Relaxed structures: Si/Si0.71875Ge0.1875Sn0.09375 on Ge(001)

Each layer is strained to the substrate's lattice, and an alloy is one quasirandom cell.

A superlattice of the two layers (Ge9Si83Sn4), relaxed in r2SCAN:
96
Lattice="7.9903 0 0 0 7.9903 0 0 0 32.3142" pbc="T T T"
Si 0.008 3.982 0.627
Si 3.992 3.974 0.649
Si 0.018 7.988 0.622
Si 3.986 0.007 0.69
Si 1.988 0.004 1.984
Si 1.995 3.979 1.966
Si 6 3.985 1.954
Si 6.009 7.989 1.959
Si 1.991 1.995 3.299
Si 6.003 1.993 3.282
Si 1.994 5.984 3.281
Si 6 5.987 3.273
Si 4 1.993 4.6
Si 7.989 1.996 4.613
Si 0 5.987 4.601
Si 3.998 5.989 4.594
Si 3.998 3.993 5.918
Si 7.989 3.994 5.921
Si -0.001 7.985 5.923
Si 3.997 7.986 5.92
Si 1.995 3.994 7.235
Si 5.996 3.995 7.236
Si 1.998 7.987 7.241
Si 5.993 7.987 7.243
Si 1.994 2 8.557
Si 5.995 2.001 8.556
Si 1.994 5.987 8.558
Si 5.995 5.986 8.557
Si 3.995 2.008 9.866
Si 7.988 1.999 9.886
Si 3.996 5.982 9.865
Si 7.988 5.991 9.884
Si 3.997 -0.001 11.152
Si 3.994 3.997 11.206
Si 7.988 3.996 11.211
Si 7.985 7.989 11.206
Si 5.958 0 12.5
Si 1.997 3.999 12.531
Si 5.989 3.997 12.535
Si 2.028 7.988 12.483
Si 2.017 1.974 13.815
Si 5.965 1.982 13.836
Si 2.015 6.019 13.831
Si 5.967 6.011 13.842
Si 0.007 1.885 15.079
Si 0.001 6.111 15.099
Si 3.979 2 15.196
Si 3.985 5.997 15.207
Si 4.001 0.009 16.52
Si 7.978 0.013 16.502
Sn 0.032 3.989 16.524
Si 3.96 3.993 16.547
Si 5.992 0.036 17.823
Ge 1.993 0.009 17.906
Si 2.107 3.995 18.01
Ge 5.883 3.969 17.971
Ge 5.986 6.073 19.244
Si 5.973 1.93 19.258
Si 2.017 2.009 19.317
Si 2.008 5.99 19.3
Si 4.023 1.959 20.626
Si 7.961 1.982 20.595
Si 0.001 6.015 20.619
Si 3.995 6.035 20.599
Si 4.113 4.023 21.857
Si 7.864 3.994 21.886
Si -0.001 0.011 21.984
Si 3.996 7.968 21.959
Si 2.033 0.007 23.287
Sn 2.006 3.998 23.314
Si 5.973 4.027 23.309
Si 5.958 7.98 23.298
Si 5.882 1.995 24.579
Si 2.119 1.859 24.69
Si 5.994 6.022 24.688
Ge 1.984 6.14 24.797
Sn 7.968 1.871 26.031
Ge 4.026 1.97 26.132
Si 7.932 6.135 26.073
Ge 4.043 6.014 26.165
Si 3.98 3.986 27.522
Si 4.055 0 27.554
Sn 0.033 4.099 27.574
Si 7.93 7.889 27.614
Ge 2.017 7.961 28.902
Si 5.976 7.989 28.947
Si 2.139 4.004 29.002
Ge 5.87 3.97 28.992
Si 2.023 1.994 30.281
Si 5.977 1.952 30.311
Si 2.05 5.978 30.324
Ge 5.951 6.018 30.349
Si 0.012 1.994 31.598
Si 3.992 1.964 31.641
Si 0.036 5.98 31.625
Si 3.967 6.008 31.713
